Relaxed point defects in CdBe2Mg2Te5 (C2)

Each is one defect in a periodic cell, named by the atoms that it adds and removes. Nearby atoms may have rearranged, and its site needn't be the most stable one. Unless it was free, the lattice is the bulk crystal's, which may come from another functional.

P in place of one Te atom (Be10Cd5Mg10PTe24, charge +1), relaxed in r2SCAN+rVV10:
50
Lattice="-6.8519 0 -6.6414 -7.0142 0 6.7994 0.0812 15.3933 -6.7204" pbc="T T T"
Te -7.748 13.743 -11.302
Mg -5.4 12.367 -10.673
Te -5.949 10.578 -8.633
Be -10.97 12.316 -7.911
Te -9.232 7.817 -7.184
Te -9.219 13.876 -7.143
Cd -6.882 12.341 -6.638
Cd -6.98 6.529 -6.249
Te -4.538 13.871 -6.169
Te -4.476 7.676 -6.129
Te -11.541 10.824 -6.025
Be -2.782 12.332 -5.362
Be -2.675 6.143 -5.283
Be -9.776 9.296 -5.262
Be -9.752 15.381 -5.262
Te -7.719 4.37 -4.677
Te -7.776 10.573 -4.626
Mg -5.406 9.285 -4.007
Mg -5.535 15.292 -4.04
Mg -5.314 3.127 -3.928
Mg -12.229 5.935 -3.77
Te -10.78 2.123 -3.387
Te -3.227 4.856 -3.265
Te -3.426 11.09 -3.318
Te -10.38 7.98 -3.238
Te -10.376 14.144 -3.226
Mg -1.407 9.262 -2.714
Mg -8.387 6.152 -2.595
Mg -8.457 0.061 -2.492
Mg -8.403 12.291 -2.545
P -12.447 3.813 -2.315
Te -6.092 1.353 -1.961
Te -6.031 7.479 -2.013
Te -6.073 13.645 -1.907
Be -4.055 6.192 -1.362
Be -4.102 0.033 -1.309
Be -10.998 9.257 -1.203
Be -11.041 3.246 -0.881
Te -2.314 1.59 -0.562
Te -9.167 4.663 -0.386
Te -9.21 10.748 -0.385
Cd -0.036 0.029 0.002
Cd -6.886 3.078 0.103
Cd -6.905 9.155 0.1
Te -4.625 4.722 0.488
Te -11.587 1.543 0.731
Be -2.901 3.197 1.198
Te -7.879 1.29 2.039
Te -7.697 7.394 2.174
Mg -8.085 3.037 4.16

P in place of one Te atom (Be20Cd10Mg20PTe49, charge -1), relaxed in r2SCAN+rVV10:
100
Lattice="0.1623 0 -13.4408 13.866 0 -0.158 0.0812 -15.3933 -6.7204" pbc="T T T"
Be 4.125 -15.183 -18.973
Te 13.267 -11.036 -18.28
Te 6.246 -14.057 -18.239
Mg 1.805 -12.47 -17.748
Mg 8.589 -15.363 -17.595
Te 10.6 -13.552 -16.925
Te 3.634 -10.492 -16.846
Mg 12.612 -15.39 -16.292
Mg 12.598 -9.259 -16.281
Mg 5.637 -12.307 -16.201
Mg 5.647 -6.148 -16.182
Te 1.066 -14.021 -15.513
Te 7.982 -10.982 -15.534
Te 1.05 -7.905 -15.455
Te 7.982 -4.819 -15.524
Be 9.949 -12.299 -14.881
Be 9.947 -6.14 -14.869
Be 2.992 -15.363 -14.812
Be 3.006 -9.244 -14.799
Te 11.713 -10.747 -14.109
Te 11.719 -4.596 -14.109
Te 4.773 -13.823 -14.028
Te 4.774 -7.68 -14.036
Te 4.74 -1.48 -14.029
Cd 7.084 -15.372 -13.529
Cd 0.166 -12.306 -13.468
Cd 7.085 -9.227 -13.508
Cd 7.049 -3.021 -13.527
Cd 0.169 -6.14 -13.433
Te 9.404 -13.83 -13.007
Te 9.401 -7.671 -12.995
Te 9.399 -1.515 -13.009
Te 2.468 -10.754 -12.905
Te 2.473 -4.586 -12.927
Be 11.199 -3.029 -12.252
Be 11.184 -15.372 -12.246
Be 11.177 -9.218 -12.233
Be 4.233 -6.143 -12.163
Be 4.227 -12.315 -12.126
Te 13.157 -1.679 -11.661
Te 13.145 -14.056 -11.588
Te 13.149 -7.914 -11.571
Te 6.197 -10.988 -11.484
Te 6.196 -4.821 -11.503
Mg 8.54 -12.314 -10.843
Mg 8.536 -6.135 -10.848
Mg 1.582 -3.028 -10.789
Mg 1.6 -9.278 -10.715
Te 10.526 -10.473 -10.192
Te 10.536 -4.299 -10.208
Te 3.559 -1.176 -10.158
Te 3.578 -13.558 -10.076
Te 3.582 -7.402 -10.117
Mg 5.568 -15.382 -9.451
Mg 12.509 -12.323 -9.511
Mg 12.508 -6.15 -9.541
Mg 5.528 -3.026 -9.498
Mg 5.548 -9.257 -9.419
Te 7.924 -14.055 -8.797
Te 7.899 -7.907 -8.819
Te 0.975 -4.816 -8.753
Te 7.897 -1.745 -8.832
Te 0.996 -11.047 -8.686
Be 9.866 -3.054 -8.164
Be 9.901 -15.367 -8.142
Be 9.871 -9.216 -8.149
Be 2.93 -6.14 -8.077
Be 2.889 -12.494 -7.856
Te 11.703 -13.872 -7.368
Te 11.644 -7.67 -7.386
Te 11.636 -1.506 -7.405
Te 4.675 -10.784 -7.288
Te 4.7 -4.58 -7.333
Cd 13.939 -9.261 -6.866
Cd 13.945 -3.056 -6.887
Cd 7.01 -12.281 -6.778
Cd 7.001 -6.136 -6.807
Cd 0.395 -15.152 -6.642
Te 9.348 -10.755 -6.285
Te 9.324 -4.594 -6.293
P 2.476 -13.812 -6.219
Te 2.387 -7.679 -6.209
Te 2.385 -1.507 -6.209
Be 11.128 -12.31 -5.536
Be 11.097 -6.138 -5.519
Be 4.156 -3.056 -5.454
Be 4.159 -9.24 -5.432
Te 13.055 -4.815 -4.856
Te 6.12 -7.903 -4.78
Te 6.122 -1.747 -4.781
Mg 8.459 -9.236 -4.141
Mg 1.524 -6.157 -4.061
Mg 8.458 -3.074 -4.133
Mg 1.533 -0.006 -4.03
Te 10.446 -7.396 -3.474
Te 10.442 -1.234 -3.483
Te 3.502 -4.309 -3.411
Mg 12.443 -3.052 -2.805
Te 0.882 -1.714 -1.971
Be 2.844 -3.04 -1.37
